Relaxed structures from a DFT study of In on Si's site next to interstitial Co in Si (Fd-3m)

They can include metastable forms and reference structures, such as a clean host or a free molecule. Learned potentials proposed many of the starting structures, and made any amorphous part.

A periodic cell (CoInSi255, net moment 2 μB), relaxed in HSE06:
257
Lattice="-10.8781 10.8781 10.8781 10.8781 -10.8781 10.8781 10.8781 10.8781 -10.8781" pbc="T T T"
Si 9.514 9.536 -9.497
Si 10.879 8.16 -8.156
Si 8.159 10.892 -8.144
Si 9.518 6.799 -6.799
Si 6.799 9.517 -6.8
Si 5.438 5.44 -5.44
Si 10.877 5.44 -5.44
Si 8.158 8.159 -5.44
Si 5.442 10.874 -5.439
Si 4.079 4.081 -4.079
Si 9.516 4.082 -4.081
Si 14.957 4.079 -4.08
Si 6.8 6.797 -4.081
Si 12.237 6.798 -4.08
Si 4.088 9.509 -4.079
Si 9.517 9.519 -4.08
Si 6.798 12.238 -4.08
Si 4.079 14.958 -4.08
Si 5.449 2.731 -2.721
Si 10.872 2.725 -2.719
Si 16.316 2.719 -2.72
Si 2.719 5.44 -2.719
Si 8.157 5.439 -2.721
Si 13.597 5.439 -2.72
Si 10.867 8.148 -2.722
Si 5.444 8.153 -2.719
Si 2.733 10.864 -2.721
Si 8.158 10.878 -2.72
Si 5.438 13.598 -2.72
Si 2.717 16.309 -2.711
Si 4.098 1.38 -1.357
Si 9.518 1.36 -1.359
Si 1.359 4.08 -1.36
Si 6.803 4.085 -1.359
Si 12.237 4.079 -1.361
Si 4.079 6.799 -1.359
Si 9.513 6.794 -1.36
Si 6.798 9.518 -1.361
Si 12.219 9.5 -1.361
Si 4.078 12.238 -1.362
Si 1.355 14.955 -1.357
Si -0.003 0.009 0.01
Si 5.442 0.002 0
Si 16.316 0 0
Si 2.721 2.723 0.001
Si 8.158 2.72 0.001
Si 13.599 2.719 -0.004
Si 5.438 5.439 0.001
Si 10.876 5.438 -0.001
Si 2.715 8.159 -0.003
Si 8.157 8.157 -0.001
Si 13.594 8.156 -0.002
Si 5.438 10.88 -0.004
Si 10.875 10.875 -0.002
Si 2.719 13.598 0
Si 0.024 16.33 0.015
Si 14.976 4.076 1.34
Si 6.795 12.258 1.34
Si 4.085 -1.356 1.365
Si 1.362 1.366 1.365
Si 6.8 1.359 1.361
Si 12.24 1.355 1.354
Si 17.678 1.359 1.36
Si -1.36 4.079 1.36
Si 4.078 4.081 1.361
Si 9.519 4.079 1.36
Si 1.35 6.799 1.351
Si 6.798 6.8 1.36
Si 12.237 6.798 1.356
Si -1.36 9.519 1.359
Si 4.073 9.522 1.354
Si 9.516 9.518 1.356
Si 1.356 12.24 1.358
Si 4.078 14.96 1.36
Si 1.376 17.673 1.381
Si 5.442 -2.719 2.724
Si 2.72 0.002 2.723
Si 8.159 -0.014 2.706
Si 13.598 -0.003 2.718
Si 0 2.723 2.724
Si 5.438 2.719 2.72
Si 10.876 2.71 2.711
Si 16.32 2.719 2.718
Si -2.719 5.439 2.72
Si 2.704 5.441 2.706
Si 8.15 5.431 2.721
Si 13.629 5.445 2.687
Si -0.002 8.159 2.717
Si 5.429 8.157 2.711
Si 10.883 8.164 2.72
Si -2.719 10.85 2.748
Si 2.716 10.88 2.718
Si 8.163 10.911 2.687
Si -0.004 13.603 2.714
Si 5.438 13.602 2.718
Si -2.721 16.317 2.721
Si 2.733 16.319 2.734
Si 12.297 4.058 4.019
Si 6.777 9.578 4.02
Si 4.088 -4.079 4.088
Si 9.517 -4.078 4.079
Si 14.957 -4.079 4.079
Si 1.36 -1.359 4.082
Si 6.799 -1.358 4.081
Si 12.238 -1.362 4.079
Si 9.514 1.339 4.062
Si -1.36 1.369 4.088
Si 4.08 1.362 4.082
Si 14.963 1.355 4.076
Si -4.079 4.079 4.079
Si 1.36 4.081 4.081
Si 6.795 4.076 4.083
Si -1.359 6.798 4.079
Si 4.058 6.795 4.062
Si 9.517 6.798 4.064
Si -4.079 9.5 4.098
Si 1.357 9.519 4.079
Si -1.36 12.238 4.079
Si 4.073 12.244 4.076
Si -4.081 14.956 4.08
Si 1.358 14.959 4.078
Si 5.444 -5.439 5.445
Si 10.867 -5.436 5.45
Si 2.721 -2.719 5.44
Si 8.158 -2.718 5.439
Si 13.599 -2.72 5.439
Si 0 0.003 5.44
Si 5.443 0.005 5.443
Si 10.879 -0.002 5.437
Si -2.72 2.725 5.445
Si 2.724 2.724 5.443
Si 8.17 2.705 5.415
Si 13.606 2.71 5.441
Si -5.438 5.438 5.44
Si 0.001 5.44 5.439
Si 10.946 5.396 5.371
Si 5.423 5.452 5.415
Si -2.718 8.148 5.45
Si 2.716 8.16 5.437
Si 8.115 8.227 5.371
Si -5.438 10.875 5.442
Si -0.002 10.881 5.439
Si 5.428 10.887 5.441
Si -2.72 13.597 5.438
Si 2.715 13.601 5.439
Si 9.613 4.015 6.704
Si 6.734 6.894 6.704
Si 9.513 -6.798 6.804
Si 6.8 -4.078 6.801
Si 12.237 -4.078 6.8
Si 4.079 -1.359 6.799
Si 9.518 -1.359 6.798
Si 12.254 1.339 6.803
Si 1.36 1.36 6.799
Si 6.804 1.367 6.804
Si -1.359 4.082 6.801
Si 4.085 4.085 6.804
Si -4.079 6.794 6.804
Si 1.359 6.799 6.798
Co 9.53 6.811 6.786
Si 12.252 6.799 6.8
Si -6.796 9.518 6.8
Si -1.359 9.519 6.8
Si 4.058 9.535 6.803
Si 9.517 9.533 6.8
Si -4.078 12.238 6.799
Si 1.35 12.247 6.799
Si 6.798 12.238 6.798
Si 10.902 2.705 8.146
Si 5.423 8.183 8.146
Si 10.876 -8.157 8.16
Si 8.157 -5.437 8.159
Si 5.438 -2.718 8.158
Si 10.877 -2.718 8.158
Si 2.69 -0.029 8.157
Si 8.157 -0.001 8.159
Si 0 2.719 8.158
Si 5.38 2.662 8.169
Si -2.719 5.439 8.159
Si 2.717 5.439 8.159
Si -5.439 8.157 8.16
Si 0.001 8.159 8.158
Si 10.946 8.228 8.202
Si -8.127 10.911 8.153
Si -2.719 10.878 8.159
Si 2.704 10.892 8.157
Si 8.15 10.876 8.167
In 8.04 5.321 8.276
Si 9.518 -9.518 9.518
Si 6.803 -6.8 9.513
Si 4.079 -4.08 9.516
Si 9.516 -4.078 9.516
Si 6.797 -1.36 9.52
Si 12.236 -1.358 9.517
Si 4.034 1.315 9.522
Si -1.361 1.36 9.516
Si 9.513 1.367 9.513
Si -4.081 4.084 9.513
Si 1.358 4.078 9.52
Si -6.799 6.8 9.518
Si -1.359 6.797 9.516
Si 4.085 6.794 9.513
Si -4.079 9.518 9.518
Si 1.36 9.517 9.517
Si 6.795 9.514 9.521
Si -9.459 9.579 9.54
Si 4.078 12.237 9.516
Si 9.613 6.894 9.583
Si 6.62 3.902 9.696
Si 8.158 -8.159 10.878
Si 5.449 -5.437 10.867
Si 10.872 -5.439 10.873
Si 8.158 -2.718 10.879
Si 5.434 -0.008 10.883
Si 10.874 0.005 10.873
Si -2.719 2.731 10.867
Si 2.71 2.715 10.883
Si 8.147 2.662 10.936
Si -5.44 5.439 10.878
Si 0 5.439 10.879
Si 5.38 5.429 10.936
Si -8.15 8.157 10.888
Si -2.72 8.153 10.873
Si 2.724 8.155 10.873
Si 8.17 8.183 10.893
Si 0 10.874 10.875
Si 6.8 -4.08 12.238
Si 4.077 -1.367 12.24
Si 1.352 1.358 12.24
Si -1.361 4.081 12.238
Si 9.513 4.085 12.231
Si -4.08 6.799 12.238
Si 1.36 6.799 12.238
Si 6.804 6.794 12.231
Si -1.36 9.509 12.229
Si 4.08 9.515 12.236
Si 6.794 1.315 12.282
Si 4.034 4.076 12.282
Si 5.44 -2.722 13.601
Si 2.721 0.003 13.595
Si -0.003 2.722 13.601
Si 5.434 2.715 13.606
Si -2.721 5.44 13.598
Si 2.69 5.441 13.626
Si 0 8.158 13.595
Si 5.443 8.155 13.593
Si 4.082 -4.081 14.958
Si 1.363 -1.356 14.954
Si -1.362 1.364 14.958
Si 4.076 1.358 14.965
Si -4.08 4.08 14.958
Si 1.341 4.08 14.976
Si 2.719 -2.714 16.312
Si 0.005 0 16.312
Si -2.721 2.721 16.319
Si 2.716 2.722 16.32
Si 1.359 1.364 17.678

A periodic cell (CoInSi255, net moment 2 μB), relaxed in DD-r2SCAN (8.5% exact exchange):
257
Lattice="-10.8755 10.8755 10.8755 10.8755 -10.8755 10.8755 10.8755 10.8755 -10.8755" pbc="T T T"
Si 9.512 9.532 -9.496
Si 10.876 8.158 -8.154
Si 8.157 10.888 -8.143
Si 9.515 6.797 -6.797
Si 6.797 9.515 -6.798
Si 5.436 5.438 -5.438
Si 10.874 5.438 -5.439
Si 8.156 8.156 -5.439
Si 5.44 10.872 -5.438
Si 4.078 4.08 -4.077
Si 9.513 4.08 -4.079
Si 14.953 4.077 -4.078
Si 6.798 6.795 -4.079
Si 12.234 6.796 -4.079
Si 4.086 9.507 -4.078
Si 9.514 9.516 -4.079
Si 6.796 12.235 -4.078
Si 4.077 14.954 -4.079
Si 5.448 2.729 -2.72
Si 10.869 2.724 -2.718
Si 16.313 2.718 -2.719
Si 2.718 5.438 -2.718
Si 8.156 5.437 -2.72
Si 13.594 5.437 -2.719
Si 10.864 8.146 -2.721
Si 5.442 8.151 -2.718
Si 2.731 10.862 -2.72
Si 8.155 10.875 -2.719
Si 5.436 13.595 -2.719
Si 2.715 16.305 -2.711
Si 4.096 1.378 -1.356
Si 9.516 1.36 -1.358
Si 1.358 4.079 -1.359
Si 6.801 4.083 -1.358
Si 12.234 4.078 -1.36
Si 4.078 6.797 -1.358
Si 9.511 6.792 -1.36
Si 6.797 9.516 -1.36
Si 12.217 9.499 -1.36
Si 4.077 12.234 -1.361
Si 1.355 14.95 -1.356
Si -0.002 0.007 0.009
Si 5.44 0.002 0.001
Si 16.312 0 0.001
Si 2.72 2.722 0.001
Si 8.156 2.719 0.001
Si 13.595 2.718 -0.003
Si 5.437 5.438 0.001
Si 10.873 5.437 0
Si 2.715 8.157 -0.003
Si 8.155 8.155 0
Si 13.59 8.154 -0.002
Si 5.437 10.877 -0.003
Si 10.872 10.872 -0.001
Si 2.718 13.593 0.001
Si 0.022 16.324 0.014
Si 14.972 4.075 1.341
Si 6.794 12.254 1.341
Si 4.083 -1.357 1.364
Si 1.362 1.364 1.364
Si 6.798 1.359 1.361
Si 12.237 1.355 1.355
Si 17.674 1.358 1.36
Si -1.36 4.077 1.359
Si 4.077 4.08 1.361
Si 9.516 4.079 1.36
Si 1.35 6.797 1.351
Si 6.797 6.798 1.36
Si 12.233 6.796 1.357
Si -1.36 9.516 1.36
Si 4.073 9.519 1.355
Si 9.514 9.515 1.357
Si 1.356 12.236 1.359
Si 4.077 14.955 1.36
Si 1.375 17.669 1.379
Si 5.44 -2.719 2.723
Si 2.719 0.001 2.722
Si 8.157 -0.014 2.706
Si 13.595 -0.003 2.718
Si -0.001 2.722 2.723
Si 5.436 2.718 2.719
Si 10.873 2.71 2.712
Si 16.316 2.718 2.717
Si -2.719 5.437 2.719
Si 2.705 5.439 2.706
Si 8.148 5.43 2.723
Si 13.625 5.443 2.688
Si -0.001 8.156 2.717
Si 5.429 8.155 2.712
Si 10.88 8.162 2.721
Si -2.718 10.848 2.746
Si 2.715 10.876 2.718
Si 8.161 10.906 2.688
Si -0.004 13.599 2.715
Si 5.437 13.598 2.717
Si -2.72 16.312 2.72
Si 2.731 16.314 2.733
Si 12.29 4.061 4.022
Si 6.78 9.572 4.022
Si 4.086 -4.079 4.087
Si 9.514 -4.077 4.079
Si 14.953 -4.078 4.078
Si 1.359 -1.359 4.081
Si 6.797 -1.358 4.08
Si 12.235 -1.362 4.078
Si 9.512 1.34 4.063
Si -1.36 1.368 4.087
Si 4.079 1.36 4.082
Si 14.958 1.355 4.076
Si -4.078 4.078 4.079
Si 1.36 4.079 4.08
Si 6.793 4.075 4.082
Si -1.359 6.796 4.079
Si 4.058 6.793 4.063
Si 9.515 6.796 4.067
Si -4.078 9.499 4.096
Si 1.357 9.516 4.078
Si -1.36 12.235 4.078
Si 4.073 12.24 4.076
Si -4.081 14.952 4.08
Si 1.358 14.955 4.077
Si 5.442 -5.438 5.444
Si 10.864 -5.435 5.448
Si 2.72 -2.719 5.439
Si 8.156 -2.718 5.438
Si 13.596 -2.72 5.438
Si -0.001 0.002 5.439
Si 5.441 0.004 5.441
Si 10.876 -0.002 5.437
Si -2.72 2.724 5.444
Si 2.723 2.723 5.441
Si 8.167 2.705 5.415
Si 13.601 2.71 5.439
Si -5.438 5.437 5.44
Si 0.001 5.438 5.438
Si 5.423 5.449 5.415
Si 10.938 5.398 5.375
Si -2.717 8.146 5.448
Si 2.716 8.158 5.437
Si 8.117 8.22 5.375
Si -5.437 10.872 5.441
Si -0.001 10.877 5.438
Si 5.429 10.883 5.439
Si -2.719 13.594 5.437
Si 2.715 13.597 5.438
Si 9.61 4.015 6.703
Si 6.733 6.892 6.703
Si 9.511 -6.797 6.802
Si 6.798 -4.077 6.8
Si 12.234 -4.077 6.799
Si 4.078 -1.359 6.797
Si 9.515 -1.359 6.797
Si 12.25 1.34 6.801
Si 1.359 1.359 6.797
Si 6.801 1.365 6.802
Si -1.359 4.08 6.8
Si 4.084 4.083 6.802
Si -4.079 6.792 6.802
Si 1.359 6.797 6.797
Co 9.537 6.818 6.776
Si 12.246 6.796 6.798
Si -6.795 9.515 6.799
Si -1.359 9.516 6.799
Si 4.058 9.532 6.801
Si 9.515 9.527 6.798
Si -4.077 12.235 6.798
Si 1.35 12.243 6.798
Si 6.797 12.234 6.797
Si 10.898 2.705 8.146
Si 5.423 8.18 8.146
Si 10.873 -8.156 8.158
Si 8.156 -5.436 8.157
Si 5.436 -2.718 8.157
Si 10.874 -2.718 8.157
Si 2.691 -0.027 8.156
Si 8.155 -0.001 8.158
Si 0 2.718 8.157
Si 5.381 2.663 8.168
Si -2.718 5.437 8.157
Si 2.717 5.437 8.158
Si -5.438 8.155 8.158
Si 0.001 8.156 8.157
Si 10.938 8.22 8.196
Si -8.126 10.906 8.152
Si -2.719 10.875 8.158
Si 2.705 10.888 8.156
Si 8.148 10.872 8.165
In 8.046 5.327 8.267
Si 9.516 -9.517 9.516
Si 6.801 -6.799 9.511
Si 4.078 -4.079 9.515
Si 9.513 -4.077 9.514
Si 6.795 -1.36 9.518
Si 12.233 -1.358 9.515
Si 4.035 1.316 9.521
Si -1.361 1.359 9.515
Si 9.51 1.365 9.512
Si -4.08 4.083 9.511
Si 1.358 4.077 9.518
Si -6.799 6.798 9.516
Si -1.359 6.795 9.514
Si 4.084 6.792 9.512
Si -4.078 9.516 9.516
Si 1.36 9.515 9.515
Si 6.793 9.513 9.52
Si -9.461 9.572 9.533
Si 4.077 12.234 9.515
Si 9.61 6.892 9.579
Si 6.627 3.908 9.686
Si 8.156 -8.158 10.875
Si 5.448 -5.437 10.865
Si 10.869 -5.438 10.871
Si 8.156 -2.718 10.876
Si 5.432 -0.009 10.881
Si 10.872 0.004 10.871
Si -2.718 2.729 10.865
Si 2.709 2.714 10.881
Si 8.145 2.663 10.932
Si -5.44 5.438 10.875
Si 0 5.438 10.876
Si 5.381 5.426 10.932
Si -8.15 8.155 10.884
Si -2.72 8.151 10.871
Si 2.723 8.153 10.871
Si 8.167 8.18 10.89
Si -0.001 10.872 10.873
Si 6.798 -4.079 12.235
Si 4.075 -1.367 12.238
Si 1.351 1.357 12.238
Si -1.361 4.08 12.235
Si 9.51 4.083 12.229
Si -4.08 6.797 12.235
Si 1.359 6.797 12.235
Si 6.801 6.792 12.229
Si -1.36 9.507 12.227
Si 4.079 9.513 12.234
Si 6.792 1.316 12.278
Si 4.035 4.074 12.278
Si 5.439 -2.722 13.598
Si 2.72 0.002 13.592
Si -0.003 2.721 13.598
Si 5.432 2.714 13.604
Si -2.72 5.438 13.595
Si 2.691 5.439 13.622
Si -0.001 8.156 13.593
Si 5.441 8.153 13.59
Si 4.081 -4.08 14.955
Si 1.362 -1.356 14.951
Si -1.361 1.362 14.955
Si 4.075 1.357 14.962
Si -4.079 4.079 14.954
Si 1.341 4.079 14.971
Si 2.716 -2.714 16.308
Si 0.004 -0.002 16.308
Si -2.721 2.72 16.315
Si 2.715 2.721 16.316
Si 1.358 1.362 17.674

A periodic cell (CoInSi255, net moment 2 μB), relaxed in r2SCAN:
257
Lattice="-10.8885 10.8885 10.8885 10.8885 -10.8885 10.8885 10.8885 10.8885 -10.8885" pbc="T T T"
Si 9.523 9.542 -9.509
Si 10.889 8.167 -8.164
Si 8.167 10.9 -8.153
Si 9.527 6.805 -6.805
Si 6.806 9.526 -6.806
Si 5.443 5.444 -5.445
Si 10.887 5.444 -5.445
Si 8.166 8.166 -5.445
Si 5.446 10.885 -5.444
Si 4.082 4.084 -4.082
Si 9.525 4.085 -4.084
Si 14.971 4.082 -4.083
Si 6.806 6.803 -4.084
Si 12.249 6.804 -4.084
Si 4.091 9.519 -4.083
Si 9.525 9.527 -4.084
Si 6.804 12.25 -4.083
Si 5.454 2.733 -2.723
Si 10.882 2.727 -2.721
Si 16.333 2.721 -2.722
Si 2.721 5.444 -2.721
Si 8.165 5.444 -2.723
Si 13.61 5.443 -2.722
Si 5.448 8.161 -2.721
Si 10.877 8.156 -2.724
Si 2.733 10.876 -2.723
Si 8.165 10.888 -2.722
Si 5.442 13.611 -2.722
Si 2.716 16.325 -2.714
Si 4.101 1.38 -1.358
Si 9.527 1.361 -1.36
Si 1.36 4.083 -1.361
Si 6.809 4.088 -1.359
Si 12.248 4.083 -1.361
Si 4.083 6.805 -1.36
Si 9.522 6.8 -1.361
Si 6.805 9.527 -1.361
Si 12.232 9.51 -1.362
Si 4.082 12.249 -1.362
Si 1.358 14.968 -1.357
Si 4.081 17.694 -1.362
Si -0.002 0.006 0.007
Si 5.447 0.001 0.001
Si 16.331 0 0.002
Si 2.723 2.725 0.001
Si 8.166 2.723 0.002
Si 13.611 2.722 -0.003
Si 19.054 2.721 0
Si 5.444 5.444 0.002
Si 10.886 5.443 0
Si 2.718 8.166 -0.002
Si 8.165 8.164 0
Si 13.606 8.164 -0.001
Si 5.443 10.89 -0.003
Si 10.885 10.885 -0.001
Si 2.722 13.609 0.002
Si 0.021 16.343 0.012
Si 5.442 16.333 0
Si 14.99 4.08 1.343
Si 6.802 12.268 1.343
Si 4.087 -1.358 1.365
Si 1.363 1.365 1.365
Si 6.806 1.36 1.362
Si 12.252 1.357 1.357
Si 17.695 1.36 1.362
Si -1.362 4.082 1.361
Si 4.082 4.085 1.362
Si 9.527 4.084 1.363
Si 1.352 6.805 1.353
Si 6.805 6.805 1.363
Si 12.247 6.804 1.359
Si -1.362 9.528 1.361
Si 4.078 9.53 1.357
Si 9.526 9.526 1.359
Si 1.357 12.25 1.36
Si 4.082 14.973 1.362
Si 1.375 17.69 1.379
Si 5.446 -2.722 2.726
Si 2.722 0.001 2.725
Si 8.167 -0.013 2.71
Si 13.611 -0.003 2.722
Si 0 2.725 2.726
Si 5.442 2.721 2.722
Si 10.887 2.715 2.716
Si 16.335 2.722 2.721
Si -2.722 5.443 2.723
Si 2.709 5.446 2.71
Si 8.158 5.437 2.728
Si 13.641 5.449 2.691
Si -0.001 8.166 2.72
Si 5.436 8.165 2.716
Si 10.892 8.171 2.726
Si -2.722 10.861 2.749
Si 2.718 10.889 2.722
Si 8.171 10.919 2.691
Si -0.004 13.615 2.718
Si 5.443 13.614 2.721
Si -2.724 16.332 2.724
Si 2.733 16.334 2.735
Si 12.304 4.069 4.029
Si 6.791 9.582 4.029
Si 4.091 -4.083 4.092
Si 9.525 -4.082 4.084
Si 14.971 -4.083 4.083
Si 1.361 -1.361 4.085
Si 6.806 -1.36 4.084
Si 12.249 -1.363 4.083
Si 9.523 1.343 4.069
Si -1.362 1.369 4.092
Si 4.083 1.362 4.086
Si 14.975 1.357 4.081
Si -4.084 4.083 4.084
Si 1.362 4.084 4.084
Si 6.801 4.079 4.086
Si -1.361 6.804 4.084
Si 4.065 6.802 4.069
Si 9.526 6.804 4.077
Si -4.083 9.51 4.101
Si 1.358 9.527 4.083
Si -1.362 12.25 4.083
Si 4.078 12.254 4.081
Si -4.085 14.97 4.084
Si 1.359 14.973 4.082
Si 5.448 -5.445 5.45
Si 2.723 -2.722 5.445
Si 8.166 -2.721 5.445
Si 13.612 -2.723 5.445
Si -0.001 0.002 5.445
Si 5.448 0.005 5.448
Si 10.889 -0.002 5.444
Si -2.723 2.727 5.45
Si 2.726 2.726 5.448
Si 8.176 2.71 5.423
Si 13.616 2.715 5.446
Si -5.445 5.443 5.446
Si 0 5.444 5.445
Si 10.95 5.409 5.383
Si 5.432 5.454 5.423
Si 2.72 8.167 5.444
Si 8.131 8.228 5.383
Si -5.444 10.885 5.447
Si -0.001 10.89 5.445
Si 5.436 10.895 5.446
Si -2.723 13.61 5.444
Si 2.718 13.613 5.444
Si 10.877 -5.442 5.455
Si -2.721 8.156 5.455
Si 9.625 4.024 6.707
Si 6.746 6.903 6.707
Si 9.522 -6.805 6.81
Si 6.806 -4.082 6.808
Si 12.249 -4.082 6.807
Si 4.083 -1.361 6.805
Si 9.527 -1.361 6.805
Si 12.264 1.343 6.809
Si 1.361 1.361 6.805
Si 6.809 1.367 6.811
Si -1.361 4.085 6.808
Si 4.089 4.088 6.811
Si 14.969 4.084 6.805
Si -4.084 6.8 6.81
Si 1.361 6.805 6.805
Co 9.551 6.83 6.781
Si 12.256 6.804 6.806
Si -6.804 9.526 6.807
Si -1.361 9.527 6.807
Si 4.065 9.542 6.809
Si 9.526 9.534 6.806
Si -4.082 12.249 6.806
Si 6.805 12.248 6.805
Si 1.352 12.258 6.806
Si 10.886 -8.166 8.168
Si 8.165 -5.443 8.167
Si 5.443 -2.722 8.167
Si 10.887 -2.721 8.167
Si 2.694 -0.027 8.165
Si 8.165 -0.001 8.167
Si 0 2.721 8.167
Si 5.388 2.666 8.178
Si 10.91 2.71 8.156
Si -2.722 5.444 8.167
Si 2.72 5.443 8.167
Si -5.445 8.164 8.168
Si 0 8.166 8.167
Si 5.432 8.188 8.156
Si 10.95 8.228 8.202
Si -8.136 10.919 8.161
Si -2.722 10.888 8.167
Si 2.709 10.9 8.165
Si 8.158 10.883 8.174
In 8.057 5.336 8.275
Si 6.809 -6.807 9.523
Si 4.082 -4.084 9.526
Si 9.525 -4.082 9.526
Si 6.803 -1.362 9.529
Si 12.248 -1.36 9.527
Si 4.04 1.318 9.532
Si -1.363 1.361 9.526
Si 9.522 1.367 9.523
Si -4.085 4.088 9.523
Si 1.359 4.082 9.529
Si -1.361 6.803 9.526
Si 4.089 6.8 9.523
Si -4.084 9.527 9.528
Si 1.362 9.526 9.527
Si 6.801 9.525 9.532
Si -9.473 9.582 9.541
Si 4.082 12.249 9.526
Si 9.527 12.248 9.527
Si 9.625 6.904 9.586
Si 6.635 3.914 9.697
Si 5.454 -5.443 10.878
Si 10.882 -5.445 10.884
Si 8.166 -2.722 10.889
Si 5.438 -0.009 10.894
Si 10.885 0.005 10.884
Si -2.722 2.733 10.878
Si 2.712 2.717 10.894
Si 8.154 2.666 10.945
Si 0 5.444 10.889
Si 5.388 5.433 10.945
Si -8.161 8.165 10.896
Si -2.723 8.161 10.884
Si 2.726 8.163 10.884
Si 8.176 8.188 10.9
Si 0 10.885 10.886
Si 6.806 -4.084 12.25
Si -1.363 4.084 12.25
Si 9.522 4.088 12.243
Si -4.085 6.805 12.249
Si 1.361 6.805 12.25
Si 6.809 6.8 12.243
Si -1.362 9.519 12.242
Si 4.083 9.524 12.249
Si 4.08 -1.369 12.252
Si 6.8 1.318 12.293
Si 1.352 1.358 12.252
Si 4.04 4.078 12.293
Si 5.445 -2.725 13.615
Si 2.724 0.002 13.608
Si -0.003 2.723 13.615
Si 5.438 2.717 13.62
Si -2.724 5.444 13.611
Si 2.694 5.445 13.638
Si -0.001 8.166 13.609
Si 5.448 8.163 13.606
Si 4.085 -4.084 14.973
Si 1.364 -1.357 14.968
Si -1.363 1.363 14.973
Si 4.08 1.358 14.98
Si -4.084 4.083 14.973
Si 1.343 4.084 14.989
Si 2.718 -2.718 16.328
Si 0.004 -0.004 16.328
Si -2.724 2.722 16.335
Si 2.718 2.723 16.336
Si 1.359 1.363 17.695
